Relaxed point defects in ZnGaGeN3 (Cc)

Each is one defect in a periodic cell, named by the atoms that it adds and removes. Nearby atoms may have rearranged, and its site needn't be the most stable one. Unless it was free, the lattice is the bulk crystal's, which may come from another functional.

Zn in place of one N atom (Ga12Ge12N35Zn13, charge +3), loosely relaxed in r2SCAN:
72
Lattice="-9.5595 0 -0.0206 -4.7797 -8.2923 -0.0103 -0.0138 0 10.335" pbc="T T T"
Ga -7.997 -6.452 -0.01
Zn -9.562 -3.681 -0.005
Ge -6.41 -3.704 0.016
Ga -3.165 -3.674 0.011
Ga -7.979 -0.952 -0.004
Zn -4.781 -0.915 0.014
Zn -4.653 -5.942 1.332
N -7.855 -6.422 1.936
N -11.289 -6.347 1.858
N -6.49 -3.573 1.907
N -7.892 -0.91 1.94
N -1.654 -0.823 1.872
N -9.624 -3.8 2.003
N -3.102 -3.67 1.967
N -4.839 -1.02 2.025
Zn -9.562 -7.397 2.574
Ge -6.404 -7.381 2.576
Ge -11.159 -4.593 2.589
Ga -8.015 -4.601 2.616
Zn -9.576 -1.886 2.581
Ge -6.4 -1.808 2.591
Ga -3.202 -1.797 2.609
Ga -12.628 -7.469 2.672
Zn -4.805 -4.118 2.853
N -6.436 -7.449 4.455
N -11.254 -4.691 4.463
N -7.882 -4.614 4.538
N -6.458 -1.929 4.476
N -3.099 -1.856 4.535
N -12.667 -7.386 4.56
N -9.619 -7.277 4.564
N -9.608 -1.76 4.576
N -4.841 -4.498 4.717
Ge -11.142 -6.441 5.143
Ga -8.011 -6.434 5.145
Ge -1.594 -0.949 5.131
Zn -4.79 -6.434 5.213
Zn -9.573 -3.669 5.185
Ge -6.429 -3.677 5.199
Ga -3.181 -3.658 5.236
Ga -8.002 -0.952 5.181
Zn -4.787 -0.898 5.194
N -11.239 -6.375 7.024
N -1.699 -0.891 7.015
N -7.921 -6.448 7.075
N -6.475 -3.629 7.088
N -7.882 -0.978 7.107
N -9.626 -3.807 7.186
N -3.112 -3.701 7.168
N -4.842 -1.043 7.198
N -4.851 -6.601 7.287
Ge -6.495 -7.447 7.646
Ga -12.69 -7.465 7.658
Ge -11.163 -4.625 7.734
Zn -4.807 -4.604 7.668
Zn -9.588 -7.416 7.753
Ga -8.021 -4.637 7.767
Zn -9.589 -1.893 7.75
Ge -6.381 -1.868 7.75
Ga -3.23 -1.867 7.772
Zn -4.809 -6.558 9.424
N -6.543 -7.51 9.56
N -11.252 -4.711 9.623
N -6.444 -1.969 9.644
N -12.623 -7.434 9.658
N -7.879 -4.638 9.703
N -3.113 -1.879 9.715
N -9.623 -7.289 9.773
N -9.616 -1.756 9.76
N -4.834 -4.644 10.013
Ge -11.16 -6.462 10.288
Ge -1.611 -0.95 10.305

Zn in place of one N atom (Ga12Ge12N35Zn13, charge -1), loosely relaxed in r2SCAN:
72
Lattice="-9.5595 0 -0.0206 -4.7797 -8.2923 -0.0103 -0.0138 0 10.335" pbc="T T T"
Zn -9.477 -3.687 -0.012
Zn -4.807 -0.905 0.014
N -11.267 -6.332 1.848
N -7.949 -6.596 1.906
Zn -6.3 -3.803 1.933
N -3.15 -3.692 1.939
N -7.873 -0.863 1.919
N -1.654 -0.889 1.882
N -4.834 -6.64 1.972
N -9.566 -3.828 2.018
N -4.8 -0.91 2.029
Ge -6.41 -7.408 2.53
Ge -11.162 -4.58 2.525
Ga -12.761 -7.397 2.551
Zn -9.633 -7.361 2.598
Zn -9.513 -1.88 2.559
Ga -3.241 -1.829 2.565
Ge -6.359 -1.744 2.614
Zn -4.533 -4.916 2.817
Ga -8.071 -4.848 2.754
N -6.482 -7.445 4.435
N -11.267 -4.658 4.42
N -12.676 -7.33 4.494
N -3.099 -1.824 4.509
N -9.64 -7.227 4.598
N -6.464 -1.802 4.558
N -9.617 -1.712 4.574
N -7.968 -4.635 4.683
N -4.828 -4.488 4.702
Ge -11.187 -6.41 5.135
Ge -6.434 -3.629 5.068
Ge -1.609 -0.909 5.144
Ga -8.006 -6.47 5.217
Zn -4.828 -6.453 5.187
Zn -9.622 -3.619 5.18
Ga -3.199 -3.617 5.186
Ga -8.02 -0.855 5.177
Zn -4.775 -0.861 5.176
N -11.27 -6.332 7.025
N -6.487 -3.564 6.97
N -1.691 -0.836 7.041
N -7.891 -6.473 7.123
N -3.073 -3.634 7.098
N -7.916 -0.868 7.094
N -4.856 -6.579 7.165
N -9.643 -3.757 7.169
N -4.816 -0.99 7.164
Zn -4.799 -4.614 7.576
Ge -6.398 -1.8 7.64
Ge -6.398 -7.381 7.742
Ge -11.173 -4.579 7.73
Ga -8.009 -4.61 7.656
Ga -12.79 -7.357 7.753
Zn -9.602 -7.378 7.756
Zn -9.576 -1.848 7.757
Ga -3.226 -1.833 7.773
N -4.747 -4.551 9.535
N -6.448 -1.887 9.49
N -6.465 -7.469 9.628
N -11.221 -4.672 9.621
N -7.878 -4.644 9.555
N -12.654 -7.374 9.677
N -9.628 -7.262 9.748
N -3.096 -1.851 9.711
N -9.596 -1.749 9.767
Ge -6.315 -3.706 10.106
Ge -11.168 -6.439 10.287
Ga -8.001 -6.418 10.31
Zn -4.797 -6.394 10.303
Ga -3.242 -3.693 10.301
Ga -7.95 -0.925 10.315
Ge -1.592 -0.937 10.327

Zn in place of one N atom (Ga12Ge12N35Zn13, charge -3), loosely relaxed in r2SCAN:
72
Lattice="-9.5595 0 -0.0206 -4.7797 -8.2923 -0.0103 -0.0138 0 10.335" pbc="T T T"
Ga -7.997 -6.406 -0.012
Zn -4.796 -6.359 0.004
Zn -9.479 -3.692 0.002
Ga -3.285 -3.699 -0.004
Ga -7.935 -0.94 0.004
Zn -4.824 -0.914 0.028
Ge -1.584 -0.936 0.009
N -7.938 -6.545 1.916
N -11.274 -6.335 1.855
Zn -6.257 -3.789 1.945
N -3.089 -3.659 1.933
N -7.841 -0.869 1.931
N -1.645 -0.864 1.892
N -4.809 -6.627 1.998
N -9.64 -3.808 2.006
N -4.769 -0.836 2.035
Ge -6.398 -7.368 2.522
Ge -11.182 -4.576 2.527
Zn -9.485 -1.885 2.548
Ga -12.763 -7.403 2.557
Zn -9.617 -7.304 2.608
Ge -6.29 -1.78 2.579
Ga -3.244 -1.829 2.555
Ga -8.066 -4.704 2.666
Zn -4.576 -4.796 2.802
N -6.483 -7.455 4.433
N -11.259 -4.676 4.435
N -12.663 -7.354 4.505
N -6.447 -1.819 4.545
N -3.095 -1.836 4.513
N -9.641 -7.244 4.613
N -9.612 -1.721 4.576
N -7.971 -4.647 4.663
N -4.779 -4.548 4.792
Ge -6.403 -3.666 4.989
Ge -11.185 -6.422 5.148
Ge -1.607 -0.915 5.14
Ga -8.002 -6.468 5.185
Zn -4.817 -6.488 5.183
Zn -9.613 -3.634 5.164
Ga -3.185 -3.632 5.197
Ga -8 -0.881 5.164
Zn -4.773 -0.878 5.173
N -6.497 -3.572 6.927
N -11.268 -6.343 7.043
N -1.691 -0.845 7.044
N -7.891 -6.493 7.1
N -3.065 -3.631 7.114
N -7.911 -0.878 7.087
N -4.857 -6.603 7.171
N -9.651 -3.765 7.159
N -4.814 -1 7.165
Ga -8.005 -4.621 7.615
Zn -4.815 -4.618 7.557
Ge -6.397 -1.827 7.629
Ge -6.401 -7.389 7.749
Ge -11.178 -4.584 7.747
Ga -12.793 -7.372 7.767
Zn -9.599 -7.386 7.761
Zn -9.572 -1.857 7.757
Ga -3.223 -1.839 7.788
N -7.911 -4.662 9.503
N -4.797 -4.538 9.514
N -6.46 -1.891 9.477
N -6.477 -7.468 9.634
N -11.25 -4.675 9.628
N -12.67 -7.378 9.687
N -3.106 -1.85 9.72
N -9.638 -7.264 9.752
N -9.604 -1.745 9.76
Ge -6.384 -3.71 10.161
Ge -11.181 -6.441 10.3

Zn in place of one N atom (Ga12Ge12N35Zn13, charge +2, atomic moments summing to 0.7 μB), loosely relaxed in r2SCAN:
72
Lattice="-9.5595 0 -0.0206 -4.7797 -8.2923 -0.0103 -0.0138 0 10.335" pbc="T T T"
Ga -8.013 -6.457 0.005
Zn -9.562 -3.668 0.005
Ge -6.406 -3.72 0.023
Ga -3.172 -3.692 0.026
Ga -7.973 -0.948 0.008
Zn -4.781 -0.921 0.018
Zn -4.69 -6.023 1.387
N -7.976 -6.42 1.944
N -11.149 -6.344 1.86
N -6.494 -3.583 1.911
N -7.877 -0.89 1.945
N -1.676 -0.79 1.881
N -9.62 -3.739 2.013
N -3.081 -3.662 1.973
N -4.837 -1.045 2.027
Ga -12.646 -7.377 2.597
Zn -9.578 -7.427 2.6
Ge -6.449 -7.297 2.552
Ge -11.134 -4.593 2.574
Ga -8.035 -4.6 2.606
Zn -9.582 -1.826 2.584
Ge -6.408 -1.81 2.586
Ga -3.188 -1.796 2.609
Zn -4.791 -4.14 2.828
N -12.658 -7.385 4.534
N -6.462 -7.447 4.461
N -11.243 -4.693 4.456
N -7.889 -4.617 4.538
N -6.46 -1.936 4.475
N -3.1 -1.864 4.539
N -9.62 -7.294 4.594
N -9.613 -1.749 4.587
N -4.84 -4.503 4.706
Ge -11.148 -6.449 5.132
Ge -1.603 -0.935 5.129
Zn -4.793 -6.453 5.179
Ga -8.015 -6.439 5.152
Zn -9.573 -3.661 5.182
Ge -6.429 -3.684 5.189
Ga -3.177 -3.669 5.225
Ga -7.997 -0.936 5.16
Zn -4.789 -0.914 5.197
N -11.237 -6.372 7.016
N -1.703 -0.888 7.021
N -7.918 -6.446 7.084
N -6.474 -3.636 7.083
N -7.878 -0.981 7.095
N -9.625 -3.803 7.189
N -3.11 -3.706 7.162
N -4.842 -1.057 7.202
N -4.846 -6.607 7.284
Ga -12.682 -7.468 7.655
Zn -9.588 -7.421 7.741
Ge -6.49 -7.444 7.658
Ge -11.162 -4.629 7.737
Zn -4.805 -4.617 7.661
Ga -8.021 -4.638 7.774
Zn -9.589 -1.884 7.751
Ge -6.384 -1.876 7.752
Ga -3.227 -1.875 7.78
Zn -4.782 -6.566 9.454
N -6.538 -7.504 9.569
N -12.591 -7.445 9.634
N -11.247 -4.714 9.625
N -6.446 -1.982 9.644
N -9.618 -7.303 9.745
N -7.885 -4.641 9.708
N -3.109 -1.891 9.719
N -9.617 -1.742 9.761
N -4.836 -4.655 10.02
Ge -11.139 -6.467 10.302
Ge -1.616 -0.945 10.325

Zn in place of one N atom (Ga12Ge12N35Zn13, charge -2, atomic moments summing to 0.7 μB), loosely relaxed in r2SCAN:
72
Lattice="-9.5595 0 -0.0206 -4.7797 -8.2923 -0.0103 -0.0138 0 10.335" pbc="T T T"
Zn -4.791 -6.373 -0.009
Zn -9.479 -3.69 -0.002
Ga -7.937 -0.932 -0.005
Zn -4.818 -0.911 0.021
Ge -1.583 -0.935 0.003
N -7.943 -6.566 1.909
N -11.269 -6.334 1.851
Zn -6.264 -3.793 1.944
N -3.103 -3.671 1.934
N -7.86 -0.86 1.927
N -1.649 -0.874 1.888
N -4.819 -6.636 1.988
N -9.613 -3.816 2.012
N -4.785 -0.87 2.031
Ge -6.405 -7.383 2.525
Ge -11.173 -4.58 2.528
Ga -12.762 -7.395 2.556
Zn -9.621 -7.331 2.604
Zn -9.499 -1.882 2.554
Ge -6.327 -1.763 2.589
Ga -3.243 -1.829 2.558
Ga -8.065 -4.761 2.697
Zn -4.55 -4.846 2.808
N -6.481 -7.451 4.433
N -11.262 -4.669 4.429
N -12.668 -7.345 4.502
N -6.454 -1.813 4.548
N -3.097 -1.833 4.51
N -9.642 -7.239 4.607
N -9.615 -1.716 4.577
N -7.97 -4.64 4.668
N -4.801 -4.525 4.759
Ge -6.417 -3.65 5.026
Ge -11.186 -6.418 5.14
Ge -1.61 -0.912 5.141
Ga -8.004 -6.467 5.193
Zn -4.821 -6.472 5.186
Zn -9.614 -3.628 5.171
Ga -3.192 -3.627 5.193
Ga -8.007 -0.871 5.171
Zn -4.775 -0.873 5.175
N -6.494 -3.569 6.949
N -11.272 -6.338 7.033
N -1.692 -0.841 7.042
N -7.892 -6.484 7.105
N -3.068 -3.633 7.107
N -7.915 -0.875 7.092
N -4.856 -6.592 7.17
N -9.647 -3.761 7.164
N -4.817 -0.998 7.166
Ga -8.008 -4.617 7.633
Zn -4.809 -4.616 7.568
Ge -6.399 -1.817 7.637
Ge -6.401 -7.384 7.743
Ge -11.175 -4.582 7.739
Ga -12.793 -7.367 7.762
Zn -9.6 -7.382 7.755
Zn -9.575 -1.853 7.758
Ga -3.226 -1.837 7.781
N -7.898 -4.654 9.527
N -4.772 -4.542 9.527
N -6.457 -1.892 9.487
N -6.472 -7.469 9.629
N -11.234 -4.676 9.623
N -12.663 -7.376 9.684
N -9.633 -7.264 9.747
N -3.1 -1.85 9.715
N -9.602 -1.747 9.766
Ge -6.355 -3.712 10.141
Ge -11.174 -6.442 10.293
Ga -8.007 -6.412 10.317
Ga -3.267 -3.696 10.316

Zn in place of one Ga atom (Ga11Ge12N36Zn13, charge -1), relaxed in r2SCAN:
72
Lattice="-9.5595 0 -0.0206 -4.7797 -8.2923 -0.0103 -0.0138 0 10.335" pbc="T T T"
Zn -4.777 -6.412 0
Zn -9.593 -3.666 -0.015
Zn -3.208 -3.677 0.011
Ga -7.985 -0.911 -0.013
Zn -4.769 -0.924 0
N -11.237 -6.366 1.848
N -7.875 -6.444 1.926
N -6.47 -3.604 1.855
N -7.875 -0.916 1.929
N -1.685 -0.837 1.867
N -4.831 -6.56 2.017
N -9.616 -3.792 2.006
N -3.105 -3.684 2.013
N -4.832 -1.028 2.02
Ge -6.385 -7.377 2.545
Ge -11.179 -4.603 2.544
Ge -6.384 -1.851 2.545
Ga -12.766 -7.38 2.556
Zn -9.574 -7.394 2.56
Ga -7.996 -4.618 2.565
Zn -4.786 -4.625 2.568
Zn -9.577 -1.865 2.559
Ga -3.21 -1.87 2.58
N -6.463 -7.454 4.441
N -11.232 -4.699 4.447
N -6.466 -1.931 4.441
N -12.647 -7.383 4.499
N -7.874 -4.621 4.508
N -3.092 -1.849 4.532
N -9.609 -7.271 4.58
N -4.835 -4.505 4.598
N -9.612 -1.735 4.577
Ge -11.159 -6.452 5.128
Zn -9.568 -3.666 5.149
Ge -6.385 -3.69 5.133
Ge -1.605 -0.92 5.147
Ga -7.99 -6.44 5.158
Zn -4.785 -6.431 5.157
Ga -3.206 -3.677 5.168
Ga -7.991 -0.911 5.157
Zn -4.786 -0.906 5.161
N -11.247 -6.375 7.016
N -6.481 -3.601 7.022
N -1.688 -0.834 7.035
N -7.883 -6.443 7.097
N -3.098 -3.681 7.103
N -7.884 -0.914 7.095
N -4.836 -6.559 7.164
N -9.62 -3.788 7.153
N -4.843 -1.034 7.167
Ga -12.78 -7.381 7.735
Zn -9.579 -7.404 7.744
Ge -6.388 -7.37 7.721
Ge -11.169 -4.613 7.719
Ga -8.009 -4.616 7.746
Zn -9.583 -1.868 7.739
Ge -6.393 -1.847 7.72
Zn -4.797 -4.627 7.761
Ga -3.22 -1.859 7.77
N -6.46 -7.439 9.61
N -11.199 -4.718 9.581
N -6.477 -1.932 9.61
N -12.659 -7.383 9.672
N -7.912 -4.614 9.682
N -4.889 -4.537 9.737
N -3.105 -1.797 9.674
N -9.616 -7.289 9.755
N -9.621 -1.732 9.751
Ge -11.162 -6.441 10.279
Ga -8.002 -6.44 10.315
Ge -6.395 -3.705 10.286
Ge -1.625 -0.917 10.298

Zn in place of one Ge atom (Ga12Ge11N36Zn13, charge -2), relaxed in r2SCAN:
72
Lattice="-9.5595 0 -0.0206 -4.7797 -8.2923 -0.0103 -0.0138 0 10.335" pbc="T T T"
Zn -4.788 -6.393 0.001
Zn -9.522 -3.677 -0.016
Zn -4.816 -0.947 -0.002
N -11.245 -6.363 1.842
N -7.885 -6.442 1.932
N -3.091 -3.675 1.938
N -7.873 -0.913 1.93
N -1.685 -0.835 1.867
N -4.834 -6.555 2.026
N -9.613 -3.788 2.013
N -6.459 -3.609 1.991
N -4.838 -1.026 2.028
Ga -12.772 -7.386 2.548
Ge -6.394 -7.366 2.541
Ge -11.167 -4.605 2.529
Zn -9.574 -7.394 2.555
Ga -7.969 -4.599 2.571
Zn -4.819 -4.605 2.56
Zn -9.566 -1.861 2.552
Ge -6.391 -1.876 2.561
Ga -3.217 -1.856 2.57
N -6.471 -7.455 4.44
N -11.246 -4.693 4.427
N -12.654 -7.374 4.494
N -7.882 -4.62 4.531
N -6.463 -1.904 4.473
N -3.089 -1.852 4.515
N -9.617 -7.262 4.576
N -4.831 -4.498 4.607
N -9.614 -1.729 4.573
Ge -11.166 -6.447 5.125
Zn -9.568 -3.663 5.143
Ge -6.391 -3.675 5.143
Ge -1.606 -0.919 5.145
Ga -7.996 -6.434 5.163
Zn -4.792 -6.423 5.155
Ga -3.212 -3.673 5.169
Ga -7.991 -0.901 5.163
Zn -4.79 -0.9 5.161
N -11.255 -6.363 7.018
N -6.483 -3.589 7.027
N -1.693 -0.839 7.037
N -7.89 -6.451 7.089
N -9.623 -3.785 7.138
N -3.09 -3.67 7.094
N -7.894 -0.9 7.085
N -4.848 -6.561 7.154
N -4.833 -1.026 7.155
Ga -12.794 -7.377 7.745
Ge -6.397 -7.368 7.72
Ge -11.165 -4.6 7.712
Zn -9.572 -1.87 7.741
Ge -6.397 -1.829 7.749
Zn -9.579 -7.404 7.756
Ga -8.005 -4.616 7.78
Zn -4.814 -4.62 7.78
Ga -3.229 -1.857 7.759
N -6.48 -7.459 9.609
N -11.217 -4.693 9.596
N -6.463 -1.826 9.578
N -12.674 -7.374 9.674
N -7.975 -4.662 9.652
N -4.75 -4.563 9.718
N -3.094 -1.859 9.694
N -9.628 -7.304 9.765
N -9.619 -1.737 9.753
Ge -11.172 -6.456 10.272
Ga -8.018 -6.41 10.307
Zn -6.384 -3.694 10.318
Ga -3.234 -3.706 10.312
Ga -7.967 -0.925 10.306
Ge -1.612 -0.921 10.303

Zn in place of one Ge atom (Ga12Ge11N36Zn13, charge -1, atomic moments summing to 0.8 μB), relaxed in r2SCAN:
72
Lattice="-9.5595 0 -0.0206 -4.7797 -8.2923 -0.0103 -0.0138 0 10.335" pbc="T T T"
Ga -7.978 -6.441 -0.013
Zn -4.783 -6.423 0.005
Zn -9.52 -3.67 -0.016
Ga -3.231 -3.686 0.003
Zn -6.369 -3.648 -0.002
Ga -7.962 -0.913 -0.018
Zn -4.814 -0.931 0
N -11.244 -6.363 1.846
N -7.878 -6.443 1.932
N -3.098 -3.679 1.943
N -7.875 -0.912 1.932
N -1.686 -0.84 1.87
N -4.833 -6.556 2.021
N -9.608 -3.792 2.001
N -6.454 -3.605 1.974
N -4.839 -1.023 2.018
Ge -6.388 -7.372 2.547
Ge -11.164 -4.606 2.534
Ga -12.772 -7.385 2.558
Zn -9.573 -7.394 2.56
Ga -7.968 -4.604 2.577
Zn -4.82 -4.616 2.575
Zn -9.566 -1.865 2.558
Ge -6.391 -1.868 2.564
Ga -3.221 -1.854 2.577
N -6.467 -7.458 4.442
N -11.244 -4.688 4.43
N -12.655 -7.372 4.499
N -7.882 -4.618 4.531
N -6.463 -1.903 4.47
N -3.092 -1.853 4.518
N -9.615 -7.262 4.576
N -4.833 -4.501 4.61
N -9.614 -1.734 4.575
Ge -11.165 -6.446 5.122
Zn -9.568 -3.662 5.147
Ge -6.389 -3.673 5.136
Ge -1.606 -0.923 5.143
Ga -7.993 -6.437 5.156
Zn -4.792 -6.426 5.158
Ga -3.214 -3.673 5.167
Ga -7.994 -0.901 5.16
Zn -4.789 -0.898 5.16
N -11.254 -6.362 7.018
N -6.481 -3.586 7.026
N -1.693 -0.842 7.038
N -7.886 -6.454 7.087
N -3.102 -3.674 7.103
N -7.897 -0.9 7.085
N -4.847 -6.559 7.162
N -9.625 -3.786 7.154
N -4.836 -1.023 7.159
Ga -12.79 -7.377 7.737
Zn -9.578 -7.4 7.738
Ge -6.394 -7.374 7.716
Ge -11.173 -4.603 7.707
Ga -7.997 -4.62 7.738
Zn -9.574 -1.864 7.737
Ge -6.4 -1.821 7.737
Zn -4.821 -4.62 7.752
Ga -3.23 -1.853 7.754
N -6.47 -7.47 9.61
N -11.234 -4.682 9.604
N -7.946 -4.674 9.638
N -6.472 -1.826 9.577
N -12.668 -7.369 9.673
N -4.779 -4.584 9.709
N -3.107 -1.859 9.694
N -9.623 -7.282 9.751
N -9.617 -1.743 9.753
Ge -11.173 -6.451 10.285
Ge -1.613 -0.933 10.31

Ga in place of one N atom (Ga13Ge12N35Zn12, charge +2), loosely relaxed in r2SCAN:
72
Lattice="-9.5595 0 -0.0206 -4.7797 -8.2923 -0.0103 -0.0138 0 10.335" pbc="T T T"
Ga -8.026 -6.463 0.013
Zn -9.563 -3.663 0.006
Ge -6.414 -3.738 0.046
Ga -3.17 -3.707 0.043
Ga -7.967 -0.954 0.003
Zn -4.781 -0.928 0.019
Ga -4.71 -6.079 1.468
N -8.057 -6.411 1.946
N -11.073 -6.333 1.851
N -6.509 -3.582 1.929
N -7.868 -0.878 1.937
N -1.684 -0.759 1.879
N -9.622 -3.698 2.014
N -3.067 -3.655 1.987
N -4.836 -1.062 2.028
Ga -12.584 -7.346 2.546
Ge -6.52 -7.241 2.535
Zn -9.586 -7.451 2.621
Ge -11.112 -4.594 2.567
Ga -8.058 -4.597 2.605
Zn -9.583 -1.789 2.585
Ge -6.416 -1.808 2.585
Ga -3.176 -1.785 2.61
Zn -4.788 -4.083 2.837
N -12.652 -7.378 4.504
N -6.476 -7.434 4.454
N -11.234 -4.692 4.451
N -7.9 -4.616 4.538
N -6.463 -1.932 4.474
N -3.099 -1.857 4.54
N -9.622 -7.301 4.613
N -9.617 -1.735 4.589
N -4.84 -4.497 4.709
Zn -4.791 -6.465 5.141
Ge -11.149 -6.447 5.127
Ga -7.997 -0.922 5.149
Ge -1.608 -0.919 5.127
Ga -8.022 -6.436 5.161
Ge -6.443 -3.681 5.179
Ga -3.162 -3.662 5.213
Zn -9.576 -3.649 5.182
Zn -4.792 -0.92 5.202
N -11.237 -6.371 7.01
N -1.708 -0.886 7.023
N -7.917 -6.445 7.091
N -6.478 -3.644 7.077
N -7.873 -0.99 7.087
N -9.626 -3.802 7.19
N -3.108 -3.709 7.157
N -4.842 -1.067 7.204
N -4.84 -6.621 7.282
Zn -4.802 -4.645 7.534
Ga -12.667 -7.479 7.649
Zn -9.589 -7.427 7.733
Ge -6.493 -7.444 7.666
Ge -11.161 -4.632 7.738
Zn -9.59 -1.881 7.747
Ga -8.026 -4.64 7.78
Ge -6.383 -1.887 7.754
Ga -3.227 -1.879 7.784
Zn -4.758 -6.569 9.447
N -12.569 -7.458 9.616
N -6.53 -7.5 9.578
N -11.248 -4.719 9.624
N -6.439 -2.007 9.646
N -9.613 -7.318 9.728
N -7.888 -4.646 9.712
N -3.109 -1.907 9.723
N -9.617 -1.738 9.757
N -4.841 -4.72 10.165
Ge -11.122 -6.472 10.305
Ge -1.617 -0.945 10.328

Ga in place of one N atom (Ga13Ge12N35Zn12, charge +4), loosely relaxed in r2SCAN:
72
Lattice="-9.5595 0 -0.0206 -4.7797 -8.2923 -0.0103 -0.0138 0 10.335" pbc="T T T"
Zn -9.559 -3.674 -0.007
Ge -6.42 -3.7 0.021
Ga -3.145 -3.658 -0.008
Ga -7.978 -0.951 -0.006
Zn -4.782 -0.917 0.014
Ga -4.551 -5.873 1.303
N -11.285 -6.339 1.85
N -7.867 -6.406 1.919
N -6.486 -3.582 1.914
N -7.89 -0.919 1.938
N -1.654 -0.834 1.866
N -9.627 -3.792 2.001
N -3.112 -3.704 1.962
N -4.839 -1.024 2.025
Zn -9.57 -7.405 2.577
Ge -6.517 -7.43 2.601
Ge -11.147 -4.592 2.6
Ga -8.022 -4.588 2.623
Zn -9.572 -1.885 2.59
Ge -6.398 -1.817 2.595
Ga -3.213 -1.814 2.611
Ga -12.544 -7.509 2.693
Zn -4.818 -4.099 2.894
N -6.446 -7.452 4.456
N -11.253 -4.691 4.468
N -7.886 -4.615 4.539
N -6.459 -1.928 4.479
N -3.099 -1.859 4.531
N -12.665 -7.387 4.561
N -9.623 -7.277 4.56
N -9.604 -1.759 4.578
N -4.843 -4.496 4.74
Ge -1.591 -0.962 5.137
Ge -11.14 -6.438 5.153
Ga -8.026 -6.425 5.158
Zn -4.789 -6.442 5.196
Zn -9.573 -3.667 5.191
Ge -6.441 -3.672 5.205
Ga -3.172 -3.655 5.242
Ga -8.003 -0.955 5.192
Zn -4.788 -0.898 5.197
N -11.24 -6.374 7.03
N -1.701 -0.895 7.015
N -7.927 -6.445 7.08
N -6.481 -3.627 7.091
N -7.881 -0.976 7.117
N -9.626 -3.802 7.185
N -3.109 -3.699 7.173
N -4.843 -1.044 7.197
N -4.856 -6.609 7.279
Ge -6.507 -7.452 7.638
Zn -4.807 -4.617 7.569
Ga -12.689 -7.465 7.657
Zn -9.59 -7.421 7.75
Ge -11.158 -4.623 7.734
Ga -8.025 -4.632 7.769
Zn -9.588 -1.892 7.752
Ge -6.379 -1.868 7.753
Ga -3.234 -1.865 7.77
Zn -4.823 -6.549 9.382
N -6.543 -7.505 9.557
N -11.245 -4.707 9.622
N -6.439 -1.97 9.649
N -12.637 -7.416 9.679
N -7.878 -4.635 9.704
N -3.113 -1.871 9.715
N -9.624 -7.296 9.769
N -9.613 -1.751 9.761
N -4.827 -4.656 10.056
Ge -11.149 -6.456 10.277
Ga -8.017 -6.45 10.303
Ge -1.607 -0.945 10.291

Ga in place of one N atom (Ga13Ge12N35Zn12, charge -2), loosely relaxed in r2SCAN:
72
Lattice="-9.5595 0 -0.0206 -4.7797 -8.2923 -0.0103 -0.0138 0 10.335" pbc="T T T"
Ga -7.994 -6.413 -0.011
Zn -4.786 -6.371 0.001
Zn -9.488 -3.688 0.001
Ga -7.947 -0.928 0
Zn -4.813 -0.908 0.023
Ge -1.586 -0.931 0.005
N -7.938 -6.536 1.92
N -11.268 -6.341 1.852
Ga -6.268 -3.808 1.949
N -3.074 -3.654 1.921
N -7.87 -0.857 1.931
N -1.661 -0.856 1.887
N -4.808 -6.634 1.996
N -9.671 -3.797 2.004
N -4.796 -0.878 2.031
Ge -6.4 -7.367 2.527
Ge -11.195 -4.588 2.531
Zn -9.512 -1.877 2.549
Ga -12.764 -7.391 2.562
Zn -9.61 -7.334 2.599
Ge -6.343 -1.762 2.587
Ga -3.245 -1.832 2.557
Ga -8.133 -4.698 2.669
Zn -4.543 -4.794 2.786
N -6.478 -7.452 4.433
N -11.256 -4.677 4.433
N -12.659 -7.358 4.506
N -6.451 -1.838 4.536
N -3.096 -1.837 4.511
N -9.635 -7.244 4.606
N -7.952 -4.637 4.646
N -9.614 -1.72 4.577
N -4.787 -4.541 4.78
Ge -11.181 -6.426 5.143
Ge -6.398 -3.665 5.05
Ge -1.609 -0.913 5.138
Ga -7.999 -6.461 5.182
Zn -4.812 -6.482 5.183
Zn -9.604 -3.632 5.167
Ga -3.186 -3.634 5.195
Ga -8.002 -0.885 5.169
Zn -4.776 -0.879 5.17
N -11.267 -6.343 7.035
N -6.491 -3.575 6.963
N -1.692 -0.841 7.041
N -7.889 -6.483 7.099
N -3.062 -3.634 7.111
N -7.908 -0.883 7.091
N -4.852 -6.601 7.17
N -9.643 -3.766 7.16
N -4.818 -1.003 7.166
Ga -8.009 -4.623 7.638
Zn -4.796 -4.626 7.569
Ge -6.396 -1.821 7.645
Ge -6.399 -7.384 7.743
Ge -11.172 -4.586 7.737
Ga -12.789 -7.372 7.76
Zn -9.594 -7.385 7.754
Zn -9.575 -1.856 7.756
Ga -3.222 -1.838 7.781
N -7.901 -4.654 9.531
N -4.779 -4.538 9.528
N -6.459 -1.891 9.499
N -6.473 -7.465 9.629
N -11.238 -4.681 9.618
N -12.662 -7.377 9.682
N -9.632 -7.264 9.748
N -3.102 -1.848 9.714
N -9.606 -1.744 9.763
Ge -6.362 -3.708 10.126
Ge -11.175 -6.442 10.295
Ga -3.267 -3.696 10.32
